Relaxed structures: Pbcn AlTaO4(010) on P42/mnm SnO2(110)

2 cells of AlTaO4(010) on 2 of SnO2(110), with [101] along [001]; the film is strained by +4.8% and −3.0% in the plane and −0.5% along its normal. The learned potential PET-MAD placed the film on the substrate, for up to three pairs of terminations. DFT then relaxed up to 6 Å on each side of the interface, with the rest of the substrate held and the rest of the film rigid, and the same atoms of each slab alone.

The interface (16 Al, 112 O, 24 Sn and 16 Ta atoms), relaxed in r2SCAN+rVV10:
168
Lattice="6.4097 0 0 0 6.7203 0 0 0 56" pbc="T T F"
O 3.204 0 6.933
O 6.409 0 6.933
O 1.602 2.111 8.106
O 4.807 2.111 8.106
O 1.602 4.6 8.103
O 4.806 4.6 8.103
Sn 1.602 6.716 8.098
Sn 4.807 6.716 8.098
Sn 3.204 3.356 8.369
Sn 6.409 3.356 8.369
O 0.001 6.716 9.546
O 3.206 6.716 9.546
O -0.001 3.359 10.362
O 3.204 3.359 10.362
O 1.603 1.313 11.639
O 4.807 1.313 11.639
O 1.602 5.403 11.64
O 4.807 5.403 11.64
Sn 0 6.718 11.592
Sn 3.205 6.718 11.592
Sn 1.602 3.358 11.681
Sn 4.807 3.358 11.681
O 0 3.36 12.938
O 3.205 3.36 12.938
O 0 0 13.686
O 3.205 0 13.686
Sn 1.602 0 14.992
Sn 4.807 0 14.992
O 1.602 2.054 14.992
O 4.807 2.054 14.992
Sn 0 3.36 14.992
Sn 3.205 3.36 14.992
O 1.602 4.666 14.992
O 4.807 4.666 14.992
O 0 0 16.298
O 3.205 0 16.298
O 0 3.36 17.046
O 3.205 3.36 17.046
Sn 0 0 18.352
Sn 3.205 0 18.352
O 1.602 1.306 18.352
O 4.807 1.306 18.352
Sn 1.602 3.36 18.352
Sn 4.807 3.36 18.352
O 1.602 5.414 18.352
O 4.807 5.414 18.352
O 0 3.36 19.658
O 3.205 3.36 19.658
O 0 0 20.406
O 3.205 0 20.406
Sn 1.602 0.003 21.666
Sn 4.807 0.003 21.665
O 1.603 2.055 21.726
O 4.806 2.054 21.722
O 1.601 4.671 21.73
O 4.808 4.671 21.726
Sn 3.205 3.362 21.77
Sn 6.409 3.362 21.77
O 6.409 0.034 22.956
O 3.206 6.703 22.956
O 3.209 3.348 23.85
O 6.405 3.367 23.849
Sn 0 0.051 24.943
Sn 3.205 6.675 24.942
O 1.648 1.27 25.046
O 1.555 5.458 25.025
O 4.854 5.458 25.033
O 4.762 1.27 25.055
Sn 1.604 3.366 25.241
Sn 4.806 3.366 25.267
O 0.009 3.005 26.43
O 3.196 3.763 26.427
O 1.77 1.608 27.798
O 4.638 1.663 27.794
O 4.976 5.13 27.788
O 1.437 5.183 27.792
Al 0.003 1.941 28.069
Al 3.202 4.843 28.067
Ta 3.204 1.595 29.018
Ta 0.002 5.192 29.015
O 6.363 0.461 29.284
O 3.252 6.326 29.284
O 0.06 3.148 29.357
O 3.145 3.642 29.358
O 1.94 1.537 30.701
O 4.468 1.812 30.693
O 5.148 4.979 30.691
O 1.265 5.252 30.698
Ta 0.001 1.724 30.988
Ta 3.204 5.066 30.986
Al 3.203 1.707 32.056
Al 0.003 5.084 32.055
O 6.13 0.231 32.169
O 0.286 3.222 32.159
O 2.92 3.569 32.159
O 3.486 6.559 32.168
O 1.885 1.516 33.438
O 4.525 1.915 33.437
O 5.09 4.876 33.438
O 1.32 5.275 33.437
Al 4.809 0.035 33.516
Al 1.604 3.395 33.516
Ta 1.603 0.035 34.648
Ta 4.808 3.395 34.648
O 6.061 0.196 34.893
O 0.347 3.228 34.893
O 2.856 3.556 34.893
O 3.552 6.588 34.893
O 1.77 1.36 36.283
O 4.638 2.065 36.282
O 4.974 4.72 36.283
O 1.433 5.425 36.282
Ta 4.805 0.035 36.518
Ta 1.601 3.395 36.518
Al 1.603 0.033 37.638
Al 4.808 3.393 37.638
O 6.198 0.374 37.771
O 0.211 3.048 37.772
O 2.993 3.735 37.771
O 3.416 6.408 37.772
O 1.814 1.369 39.024
O 4.596 2.056 39.025
O 5.019 4.729 39.024
O 1.391 5.416 39.025
Al 0 1.711 39.16
Al 3.205 5.071 39.16
Ta 3.205 1.713 40.279
Ta 0 5.074 40.279
O 6.24 0.384 40.515
O 0.167 3.041 40.513
O 3.035 3.744 40.515
O 3.372 6.401 40.513
O 1.951 1.545 41.905
O 4.459 1.879 41.903
O 5.155 4.905 41.905
O 1.254 5.239 41.903
Ta 0.003 1.715 42.147
Ta 3.207 5.075 42.147
Al 3.206 1.714 43.28
Al 0.001 5.074 43.28
O 6.128 0.234 43.36
O 0.282 3.196 43.359
O 2.924 3.594 43.36
O 3.487 6.556 43.359
O 1.883 1.532 44.632
O 4.527 1.899 44.631
O 5.088 4.893 44.632
O 1.322 5.259 44.631
Al 4.808 0.035 44.76
Al 1.603 3.395 44.76
Ta 1.603 0.036 45.779
Ta 4.808 3.396 45.779
O 6.081 0.163 46.119
O 0.327 3.267 46.119
O 2.876 3.523 46.119
O 3.532 6.627 46.119
O 1.654 1.398 47.483
O 4.753 2.026 47.481
O 4.859 4.758 47.483
O 1.548 5.386 47.481
Ta 4.806 0.033 47.845
Ta 1.601 3.393 47.845
Al 1.601 0.031 48.627
Al 4.805 3.391 48.627
O 3.34 0.008 49.035
O 6.272 0.061 49.032
O 0.135 3.368 49.035
O 3.067 3.421 49.032

The strained slab of Pbcn AlTaO4(010) alone (16 Al, 64 O and 16 Ta atoms), relaxed in r2SCAN+rVV10:
96
Lattice="6.4097 0 0 0 6.7203 0 0 0 34.56" pbc="T T F"
O 1.736 1.687 6.651
O 4.673 1.743 6.651
O 4.941 5.047 6.651
O 1.468 5.103 6.651
Al 0 1.715 7.061
Al 3.204 5.075 7.061
Ta 3.205 1.715 7.834
Ta 0 5.075 7.834
O 6.356 0.352 8.21
O 0.054 3.078 8.21
O 3.151 3.712 8.21
O 3.258 6.438 8.21
O 1.933 1.587 9.56
O 4.477 1.843 9.56
O 5.137 4.947 9.56
O 1.272 5.203 9.56
Ta 0 1.716 9.901
Ta 3.205 5.076 9.901
Al 3.205 1.715 10.915
Al 0 5.075 10.915
O 6.129 0.214 11.053
O 0.281 3.217 11.053
O 2.924 3.574 11.053
O 3.486 6.577 11.053
O 1.885 1.517 12.319
O 4.524 1.916 12.317
O 5.09 4.877 12.319
O 1.319 5.276 12.317
Al 4.808 0.037 12.396
Al 1.603 3.397 12.396
Ta 1.603 0.037 13.529
Ta 4.808 3.397 13.529
O 6.06 0.198 13.773
O 0.347 3.229 13.773
O 2.856 3.558 13.773
O 3.552 6.589 13.773
O 1.769 1.362 15.163
O 4.637 2.066 15.162
O 4.974 4.722 15.163
O 1.432 5.426 15.162
Ta 4.805 0.037 15.399
Ta 1.6 3.397 15.399
Al 1.602 0.034 16.518
Al 4.807 3.394 16.518
O 6.197 0.376 16.652
O 0.211 3.05 16.653
O 2.993 3.736 16.652
O 3.416 6.41 16.653
O 1.813 1.371 17.904
O 4.595 2.058 17.905
O 5.018 4.731 17.904
O 1.39 5.418 17.905
Al 0 1.712 18.04
Al 3.204 5.072 18.04
Ta 3.204 1.715 19.159
Ta 6.409 5.075 19.159
O 6.239 0.385 19.395
O 0.167 3.042 19.393
O 3.034 3.745 19.395
O 3.371 6.403 19.393
O 1.95 1.546 20.785
O 4.458 1.881 20.784
O 5.155 4.906 20.785
O 1.253 5.241 20.784
Ta 0.002 1.716 21.028
Ta 3.207 5.077 21.028
O 6.128 0.236 22.24
Al 3.205 1.716 22.16
O 0.282 3.198 22.239
O 2.923 3.596 22.24
Al 0.001 5.076 22.16
O 3.486 6.558 22.239
O 1.882 1.534 23.512
O 4.526 1.9 23.511
O 5.087 4.894 23.512
O 1.321 5.26 23.511
Al 4.807 0.037 23.64
Al 1.603 3.397 23.64
Ta 1.602 0.037 24.66
Ta 4.807 3.397 24.66
O 6.08 0.164 24.999
O 0.326 3.269 25
O 2.875 3.524 24.999
O 3.531 6.629 25
O 1.653 1.4 26.363
O 4.752 2.028 26.361
O 4.858 4.76 26.363
O 1.547 5.388 26.361
Ta 4.805 0.035 26.725
Ta 1.6 3.395 26.725
Al 1.6 0.032 27.507
Al 4.805 3.393 27.507
O 3.339 0.01 27.915
O 6.271 0.063 27.913
O 0.135 3.37 27.915
O 3.066 3.423 27.913
